Relaxed structures from a DFT study of these cases, among others:
- a bilayer of GaSe-type In2SSe (Se-In-In-S from the bottom) on InSe in AbbA BaaB stacking; sites lettered from the bottom, anions in capitals, strained to a common lattice
- a bilayer of GaSe-type In2SSe (Se-In-In-S from the bottom) on InSe in AbbA CbbC stacking; sites lettered from the bottom, anions in capitals, strained to a common lattice
- a bilayer of GaSe-type In2SSe (Se-In-In-S from the bottom) on InSe midway between AbbA BaaB and AbbA CbbC stacking; sites lettered from the bottom, anions in capitals, strained to a common lattice
- a bilayer of GaSe-type In2SSe (Se-In-In-S from the bottom) on InSe in AbbA AccA stacking; sites lettered from the bottom, anions in capitals, strained to a common lattice
- a bilayer of GaSe-type In2SSe (Se-In-In-S from the bottom) on InSe sliding from AbbA BaaB to AbbA CbbC stacking; sites lettered from the bottom, anions in capitals, strained to a common lattice
- a bilayer of GaSe-type In2SSe (Se-In-In-S from the bottom) on InSe with its upper layer shifted 1/6 of the cell's long diagonal from AbbA AccA stacking; sites lettered from the bottom, anions in capitals, strained to a common lattice
- a bilayer of GaSe-type In2SSe (Se-In-In-S from the bottom) on InSe with its upper layer shifted 5/12 of the cell's long diagonal from AbbA AccA stacking; sites lettered from the bottom, anions in capitals, strained to a common lattice
- a bilayer of GaSe-type In2SSe (Se-In-In-S from the bottom) on InSe with its upper layer shifted 7/12 of the cell's long diagonal from AbbA AccA stacking; sites lettered from the bottom, anions in capitals, strained to a common lattice

They can include metastable forms, forms that only their symmetry keeps from distorting, and reference structures, such as a clean host or a free molecule. Many lattices were held, and may come from another functional.

A free-standing sheet (4 In, 1 S and 3 Se atoms), relaxed in r2SCAN+rVV10:
8
Lattice="3.435 -1.9832 0 3.435 1.9832 0 0 0 28" pbc="T T F"
Se 0 0 6.766
In 2.29 0 8.067
In 2.29 0 10.853
Se 0 0 12.156
Se 0 0 16.02
In 4.58 0 17.323
In 4.58 0 20.115
S 0 0 21.234

A free-standing sheet (4 In, 1 S and 3 Se atoms), relaxed in r2SCAN+rVV10 with the layers' lateral shift held:
8
Lattice="3.435 -1.9832 0 3.435 1.9832 0 0 0 28" pbc="T T F"
Se 0.023 0 6.92
In 2.313 0 8.221
In 2.269 0 11.007
Se 6.845 0 12.31
Se 1.169 0 15.867
In 5.745 0 17.169
In 5.702 0 19.961
S 1.123 0 21.08

A free-standing sheet (4 In, 1 S and 3 Se atoms), relaxed in r2SCAN+rVV10:
8
Lattice="3.435 -1.9832 0 3.435 1.9832 0 0 0 28" pbc="T T F"
Se 0 0 7.111
In 2.29 0 8.412
In 2.29 0 11.198
Se 0 0 12.5
Se 2.29 0 15.677
In 0 0 16.978
In 0 0 19.77
S 2.29 0 20.889

A free-standing sheet (4 In, 1 S and 3 Se atoms), relaxed in r2SCAN+rVV10 with the layers' lateral shift held:
8
Lattice="3.435 -1.9832 0 3.435 1.9832 0 0 0 28" pbc="T T F"
Se 6.858 0 7.084
In 2.278 0 8.385
In 2.302 0 11.171
Se 0.012 0 12.472
Se 2.851 0 15.704
In 0.561 0 17.005
In 0.585 0 19.797
S 2.874 0 20.916

A free-standing sheet (4 In, 1 S and 3 Se atoms), relaxed in r2SCAN+rVV10 with the layers' lateral shift held:
8
Lattice="3.435 -1.9832 0 3.435 1.9832 0 0 0 28" pbc="T T F"
Se 6.865 0 7.061
In 2.285 0 8.362
In 2.296 0 11.148
Se 0.003 0 12.45
Se 3.432 0 15.726
In 1.139 0 17.028
In 1.15 0 19.82
S 3.439 0 20.939

A free-standing sheet (4 In, 1 S and 3 Se atoms), relaxed in r2SCAN+rVV10 with the layers' lateral shift held:
8
Lattice="3.435 -1.9832 0 3.435 1.9832 0 0 0 28" pbc="T T F"
Se 0.008 0 7.097
In 2.298 0 8.399
In 2.284 0 11.185
Se 6.86 0 12.486
Se 4.017 0 15.69
In 1.723 0 16.991
In 1.71 0 19.784
S 4 0 20.903

A free-standing sheet (4 In, 1 S and 3 Se atoms), relaxed in r2SCAN+rVV10:
8
Lattice="3.435 -1.9832 0 3.435 1.9832 0 0 0 28" pbc="T T F"
Se 0 0 7.142
In 2.29 0 8.443
In 2.29 0 11.229
Se 0 0 12.53
Se 4.58 0 15.646
In 2.29 0 16.947
In 2.29 0 19.739
S 4.58 0 20.858

A free-standing sheet (4 In, 1 S and 3 Se atoms), relaxed in r2SCAN+rVV10 with the layers' lateral shift held:
8
Lattice="3.435 -1.9832 0 3.435 1.9832 0 0 0 28" pbc="T T F"
Se 6.85 0 6.916
In 2.271 0 8.217
In 2.307 0 11.003
Se 0.022 0 12.306
Se 5.703 0 15.87
In 3.418 0 17.173
In 3.454 0 19.965
S 5.744 0 21.084

A free-standing sheet (4 In, 1 S and 3 Se atoms), relaxed in rev-vdW-DF2:
8
Lattice="3.4594 -1.9973 0 3.4594 1.9973 0 0 0 28" pbc="T T F"
Se 0 0 6.768
In 2.306 0 8.089
In 2.306 0 10.889
Se 0 0 12.214
Se 0 0 15.968
In 4.613 0 17.292
In 4.613 0 20.099
S 0 0 21.232

A free-standing sheet (4 In, 1 S and 3 Se atoms), relaxed in rev-vdW-DF2 with the layers' lateral shift held:
8
Lattice="3.4594 -1.9973 0 3.4594 1.9973 0 0 0 28" pbc="T T F"
Se 0.025 0 6.915
In 2.331 0 8.236
In 2.284 0 11.037
Se 6.891 0 12.361
Se 1.181 0 15.821
In 5.788 0 17.145
In 5.741 0 19.952
S 1.128 0 21.085

A free-standing sheet (4 In, 1 S and 3 Se atoms), relaxed in rev-vdW-DF2:
8
Lattice="3.4594 -1.9973 0 3.4594 1.9973 0 0 0 28" pbc="T T F"
Se 0 0 7.103
In 2.306 0 8.424
In 2.306 0 11.226
Se 0 0 12.549
Se 2.306 0 15.633
In 0 0 16.956
In 0 0 19.764
S 2.306 0 20.896

A free-standing sheet (4 In, 1 S and 3 Se atoms), relaxed in rev-vdW-DF2 with the layers' lateral shift held:
8
Lattice="3.4594 -1.9973 0 3.4594 1.9973 0 0 0 28" pbc="T T F"
Se 6.908 0 7.079
In 2.295 0 8.4
In 2.317 0 11.201
Se 0.011 0 12.525
Se 2.871 0 15.657
In 0.565 0 16.98
In 0.589 0 19.787
S 2.895 0 20.92

A free-standing sheet (4 In, 1 S and 3 Se atoms), relaxed in rev-vdW-DF2 with the layers' lateral shift held:
8
Lattice="3.4594 -1.9973 0 3.4594 1.9973 0 0 0 28" pbc="T T F"
Se 6.917 0 7.062
In 2.305 0 8.383
In 2.309 0 11.184
Se 0 0 12.508
Se 3.459 0 15.673
In 1.15 0 16.997
In 1.155 0 19.805
S 3.461 0 20.937

A free-standing sheet (4 In, 1 S and 3 Se atoms), relaxed in rev-vdW-DF2 with the layers' lateral shift held:
8
Lattice="3.4594 -1.9973 0 3.4594 1.9973 0 0 0 28" pbc="T T F"
Se 0.011 0 7.108
In 2.318 0 8.429
In 2.298 0 11.23
Se 6.905 0 12.553
Se 4.049 0 15.628
In 1.737 0 16.951
In 1.72 0 19.759
S 4.026 0 20.892

A free-standing sheet (4 In, 1 S and 3 Se atoms), relaxed in rev-vdW-DF2:
8
Lattice="3.4594 -1.9973 0 3.4594 1.9973 0 0 0 28" pbc="T T F"
Se 0 0 7.159
In 2.306 0 8.479
In 2.306 0 11.281
Se 0 0 12.604
Se 4.613 0 15.578
In 2.306 0 16.901
In 2.306 0 19.708
S 4.613 0 20.841

A free-standing sheet (4 In, 1 S and 3 Se atoms), relaxed in rev-vdW-DF2 with the layers' lateral shift held:
8
Lattice="3.4594 -1.9973 0 3.4594 1.9973 0 0 0 28" pbc="T T F"
Se 6.896 0 6.919
In 2.283 0 8.24
In 2.326 0 11.041
Se 0.026 0 12.365
Se 5.74 0 15.817
In 3.44 0 17.141
In 3.482 0 19.948
S 5.789 0 21.081

A free-standing sheet (4 In, 1 S and 3 Se atoms), relaxed in optB86b-vdW:
8
Lattice="3.4486 -1.991 0 3.4486 1.991 0 0 0 28" pbc="T T F"
Se 0 0 6.768
In 2.299 0 8.094
In 2.299 0 10.888
Se 0 0 12.218
Se 0 0 15.964
In 4.598 0 17.293
In 4.598 0 20.093
S 0 0 21.232

A free-standing sheet (4 In, 1 S and 3 Se atoms), relaxed in optB86b-vdW with the layers' lateral shift held:
8
Lattice="3.4486 -1.991 0 3.4486 1.991 0 0 0 28" pbc="T T F"
Se 0.026 0 6.914
In 2.326 0 8.24
In 2.275 0 11.035
Se 6.868 0 12.364
Se 1.178 0 15.817
In 5.771 0 17.146
In 5.721 0 19.947
S 1.123 0 21.086

A free-standing sheet (4 In, 1 S and 3 Se atoms), relaxed in optB86b-vdW:
8
Lattice="3.4486 -1.991 0 3.4486 1.991 0 0 0 28" pbc="T T F"
Se 0 0 7.099
In 2.299 0 8.426
In 2.299 0 11.222
Se 0 0 12.55
Se 2.299 0 15.631
In 0 0 16.959
In 0 0 19.761
S 2.299 0 20.9

A free-standing sheet (4 In, 1 S and 3 Se atoms), relaxed in optB86b-vdW with the layers' lateral shift held:
8
Lattice="3.4486 -1.991 0 3.4486 1.991 0 0 0 28" pbc="T T F"
Se 6.885 0 7.074
In 2.287 0 8.4
In 2.311 0 11.196
Se 0.012 0 12.525
Se 2.861 0 15.657
In 0.562 0 16.985
In 0.587 0 19.787
S 2.886 0 20.926

A free-standing sheet (4 In, 1 S and 3 Se atoms), relaxed in optB86b-vdW with the layers' lateral shift held:
8
Lattice="3.4486 -1.991 0 3.4486 1.991 0 0 0 28" pbc="T T F"
Se 6.896 0 7.057
In 2.298 0 8.383
In 2.302 0 11.179
Se 0 0 12.508
Se 3.448 0 15.674
In 1.147 0 17.003
In 1.151 0 19.804
S 3.45 0 20.943

A free-standing sheet (4 In, 1 S and 3 Se atoms), relaxed in optB86b-vdW with the layers' lateral shift held:
8
Lattice="3.4486 -1.991 0 3.4486 1.991 0 0 0 28" pbc="T T F"
Se 0.011 0 7.101
In 2.31 0 8.427
In 2.29 0 11.222
Se 6.883 0 12.551
Se 4.036 0 15.631
In 1.732 0 16.959
In 1.714 0 19.76
S 4.013 0 20.899

A free-standing sheet (4 In, 1 S and 3 Se atoms), relaxed in optB86b-vdW:
8
Lattice="3.4486 -1.991 0 3.4486 1.991 0 0 0 28" pbc="T T F"
Se 0 0 7.148
In 2.299 0 8.475
In 2.299 0 11.27
Se 0 0 12.598
Se 4.598 0 15.583
In 2.299 0 16.911
In 2.299 0 19.713
S 4.598 0 20.851

A free-standing sheet (4 In, 1 S and 3 Se atoms), relaxed in optB86b-vdW with the layers' lateral shift held:
8
Lattice="3.4486 -1.991 0 3.4486 1.991 0 0 0 28" pbc="T T F"
Se 6.872 0 6.915
In 2.275 0 8.242
In 2.32 0 11.037
Se 0.028 0 12.366
Se 5.72 0 15.815
In 3.428 0 17.144
In 3.473 0 19.945
S 5.772 0 21.084

A free-standing sheet (4 In, 1 S and 3 Se atoms), relaxed in LDA:
8
Lattice="3.3887 -1.9565 0 3.3887 1.9565 0 0 0 28" pbc="T T F"
Se 0 0 6.895
In 2.259 0 8.198
In 2.259 0 10.937
Se 0 0 12.245
Se 0 0 15.929
In 4.518 0 17.237
In 4.518 0 19.983
S 0 0 21.105

A free-standing sheet (4 In, 1 S and 3 Se atoms), relaxed in LDA with the layers' lateral shift held:
8
Lattice="3.3887 -1.9565 0 3.3887 1.9565 0 0 0 28" pbc="T T F"
Se 0.017 0 7.048
In 2.276 0 8.351
In 2.244 0 11.091
Se 6.759 0 12.399
Se 1.148 0 15.776
In 5.663 0 17.084
In 5.631 0 19.83
S 1.113 0 20.952

A free-standing sheet (4 In, 1 S and 3 Se atoms), relaxed in LDA:
8
Lattice="3.3887 -1.9565 0 3.3887 1.9565 0 0 0 28" pbc="T T F"
Se 0 0 7.256
In 2.259 0 8.559
In 2.259 0 11.3
Se 0 0 12.608
Se 2.259 0 15.566
In 0 0 16.875
In 0 0 19.622
S 2.259 0 20.744

A free-standing sheet (4 In, 1 S and 3 Se atoms), relaxed in LDA with the layers' lateral shift held:
8
Lattice="3.3887 -1.9565 0 3.3887 1.9565 0 0 0 28" pbc="T T F"
Se 6.767 0 7.225
In 2.249 0 8.529
In 2.27 0 11.269
Se 0.01 0 12.578
Se 2.814 0 15.597
In 0.555 0 16.905
In 0.575 0 19.652
S 2.834 0 20.774

A free-standing sheet (4 In, 1 S and 3 Se atoms), relaxed in LDA with the layers' lateral shift held:
8
Lattice="3.3887 -1.9565 0 3.3887 1.9565 0 0 0 28" pbc="T T F"
Se 6.775 0 7.212
In 2.256 0 8.516
In 2.264 0 11.256
Se 0.002 0 12.564
Se 3.387 0 15.61
In 1.125 0 16.918
In 1.133 0 19.665
S 3.392 0 20.787

A free-standing sheet (4 In, 1 S and 3 Se atoms), relaxed in LDA with the layers' lateral shift held:
8
Lattice="3.3887 -1.9565 0 3.3887 1.9565 0 0 0 28" pbc="T T F"
Se 0.009 0 7.262
In 2.268 0 8.566
In 2.253 0 11.306
Se 6.766 0 12.614
Se 3.965 0 15.56
In 1.701 0 16.868
In 1.686 0 19.615
S 3.945 0 20.737

A free-standing sheet (4 In, 1 S and 3 Se atoms), relaxed in LDA:
8
Lattice="3.3887 -1.9565 0 3.3887 1.9565 0 0 0 28" pbc="T T F"
Se 0 0 7.318
In 2.259 0 8.621
In 2.259 0 11.362
Se 0 0 12.671
Se 4.518 0 15.504
In 2.259 0 16.812
In 2.259 0 19.56
S 4.518 0 20.682

A free-standing sheet (4 In, 1 S and 3 Se atoms), relaxed in LDA with the layers' lateral shift held:
8
Lattice="3.3887 -1.9565 0 3.3887 1.9565 0 0 0 28" pbc="T T F"
Se 6.764 0 7.047
In 2.246 0 8.351
In 2.27 0 11.09
Se 0.015 0 12.398
Se 5.633 0 15.777
In 3.378 0 17.084
In 3.402 0 19.83
S 5.661 0 20.953

A free-standing sheet (4 In, 1 S and 3 Se atoms), relaxed in r2SCAN+rVV10 with the layers' lateral shift held:
8
Lattice="3.435 -1.9832 0 3.435 1.9832 0 0 0 28" pbc="T T F"
Se 3.432 1.96 7.001
In 2.287 -0.024 8.303
In 2.294 0.021 11.089
Se 3.437 -1.957 12.391
Se 3.433 0.472 15.786
In 1.141 0.477 17.088
In 1.148 0.517 19.88
S 3.438 0.516 20.999
